Relaxed surfaces of Ru2AlGe (Fm-3m)

Miller indices refer to the conventional cell with roughly a = 6.0 Å. A slab's termination, or an adsorbate's site, needn't be the most stable one. Unless it was free, the lattice is the bulk crystal's, which may come from another functional.

A (110) slab (4 Al, 4 Ge and 8 Ru atoms), relaxed in RPBE:
16
Lattice="4.2793 0 0 0 6.0518 0 0 0 20.8389" pbc="T T F"
Al 0 0 7.194
Ge 0 3.026 7.186
Ru 2.14 1.525 7.267
Ru 2.14 4.527 7.267
Ge 2.14 0 9.31
Al 2.14 3.026 9.322
Ru 0 1.52 9.409
Ru 0 4.532 9.409
Ru 2.14 1.506 11.43
Ru 2.14 4.546 11.43
Al 0 0 11.517
Ge 0 3.026 11.529
Ru 0 1.501 13.571
Al 2.14 3.026 13.645
Ru 0 4.551 13.571
Ge 2.14 0 13.653

A (110) slab with H added as an adsorbate (8 Al, 8 Ge, 1 H and 16 Ru atoms), relaxed in RPBE with the first 16 atoms held:
33
Lattice="4.2793 6.0518 0 -4.2793 6.0518 0 0 0 20.8389" pbc="T T F"
Al 0 0 5.944
Ge 0 3.026 5.936
Al 0 6.052 5.944
Ge 0 9.078 5.936
Ru -2.14 4.527 6.017
Ru 2.14 4.527 6.017
Ru -2.14 7.577 6.017
Ru 2.14 7.577 6.017
Al -2.14 3.026 8.072
Al 2.14 3.026 8.072
Ge -2.14 6.052 8.06
Ge 2.14 6.052 8.06
Ru 0 1.52 8.159
Ru 0 4.532 8.159
Ru 0 7.572 8.159
Ru 0 10.584 8.159
Ru -2.144 4.54 10.192
Ru 2.143 4.548 10.181
Ru -2.136 7.554 10.181
Ru 2.135 7.562 10.193
Ge 0.008 3.025 10.276
Al 0.001 6.062 10.253
Ge -0.008 9.076 10.278
Al 0.001 12.092 10.253
Ru 0.005 1.454 12.305
Ru 0.006 4.595 12.305
Al -2.071 3.025 12.358
Al 2.101 3.025 12.382
Ge -2.138 6.042 12.44
Ge 2.142 6.059 12.44
Ru -0.015 7.573 12.361
Ru -0.015 10.58 12.358
H 0.494 9.078 13.308

A (110) slab with H added as an adsorbate (8 Al, 8 Ge, 1 H and 16 Ru atoms), relaxed in RPBE with the first 16 atoms held:
33
Lattice="4.2793 6.0518 0 -4.2793 6.0518 0 0 0 20.8389" pbc="T T F"
Al 0 0 5.944
Ge 0 3.026 5.936
Al 0 6.052 5.944
Ge 0 9.078 5.936
Ru -2.14 4.527 6.017
Ru 2.14 4.527 6.017
Ru -2.14 7.577 6.017
Ru 2.14 7.577 6.017
Al -2.14 3.026 8.072
Al 2.14 3.026 8.072
Ge -2.14 6.052 8.06
Ge 2.14 6.052 8.06
Ru 0 1.52 8.159
Ru 0 4.532 8.159
Ru 0 7.572 8.159
Ru 0 10.584 8.159
Ru -2.127 4.558 10.191
Ru 2.127 4.558 10.191
Al 0 6.072 10.248
Ru -2.142 7.57 10.186
Ru 2.142 7.57 10.186
Ge 0 3.008 10.281
Ge 0 9.076 10.274
Al 0 12.101 10.266
Ru 0 1.464 12.321
Ru 0 7.537 12.311
Ru 0 10.58 12.302
Al -2.13 3.022 12.422
Al 2.13 3.022 12.422
Ru 0 4.509 12.367
Ge -2.127 6.031 12.422
Ge 2.127 6.031 12.422
H 0 4.283 13.986

A (110) slab with CO added as an adsorbate (8 Al, 1 C, 8 Ge, 1 O and 16 Ru atoms), relaxed in RPBE with the first 16 atoms held:
34
Lattice="4.2793 6.0518 0 -4.2793 6.0518 0 0 0 20.8389" pbc="T T F"
Al 0 0 5.944
Ge 0 3.026 5.936
Al 0 6.052 5.944
Ge 0 9.078 5.936
Ru -2.14 4.527 6.017
Ru 2.14 4.527 6.017
Ru -2.14 7.577 6.017
Ru 2.14 7.577 6.017
Al -2.14 3.026 8.072
Al 2.14 3.026 8.072
Ge -2.14 6.052 8.06
Ge 2.14 6.052 8.06
Ru 0 1.52 8.159
Ru 0 4.532 8.159
Ru 0 7.572 8.159
Ru 0 10.584 8.159
Ru -2.14 4.539 10.181
Ru 2.14 4.539 10.181
Ru -2.18 7.554 10.208
Ru 2.18 7.554 10.208
Ge 0 3.047 10.274
Al 0 6.058 10.263
Ge 0 9.082 10.277
Al 0 12.091 10.265
Ru 0 4.568 12.313
Ru 0 7.569 12.296
Ru 0 10.613 12.32
Al -2.135 3.029 12.403
Al 2.135 3.029 12.403
Ge -2.136 6.052 12.394
Ge 2.136 6.052 12.394
Ru 0 1.539 12.544
C 0 1.682 14.423
O 0 1.769 15.586

A (110) slab with CO added as an adsorbate (8 Al, 1 C, 8 Ge, 1 O and 16 Ru atoms), relaxed in RPBE with the first 16 atoms held:
34
Lattice="4.2793 6.0518 0 -4.2793 6.0518 0 0 0 20.8389" pbc="T T F"
Al 0 0 5.944
Ge 0 3.026 5.936
Al 0 6.052 5.944
Ge 0 9.078 5.936
Ru -2.14 4.527 6.017
Ru 2.14 4.527 6.017
Ru -2.14 7.577 6.017
Ru 2.14 7.577 6.017
Al -2.14 3.026 8.072
Al 2.14 3.026 8.072
Ge -2.14 6.052 8.06
Ge 2.14 6.052 8.06
Ru 0 1.52 8.159
Ru 0 4.532 8.159
Ru 0 7.572 8.159
Ru 0 10.584 8.159
Ru -2.123 4.545 10.202
Ru 2.122 4.545 10.202
Al 0 6.06 10.233
Ru -2.157 7.559 10.202
Ru 2.156 7.559 10.202
Al 0 12.096 10.233
Ge 0 3.026 10.287
Ge 0 9.078 10.276
Ru -0.001 7.48 12.307
Ru -0.001 10.675 12.308
Ru 0 1.569 12.415
Ru 0 4.482 12.416
Al -2.048 9.077 12.352
Al 2.047 9.077 12.353
Ge -2.14 6.051 12.481
Ge 2.139 6.052 12.481
C 0.007 3.027 13.877
O 0.011 3.023 15.07
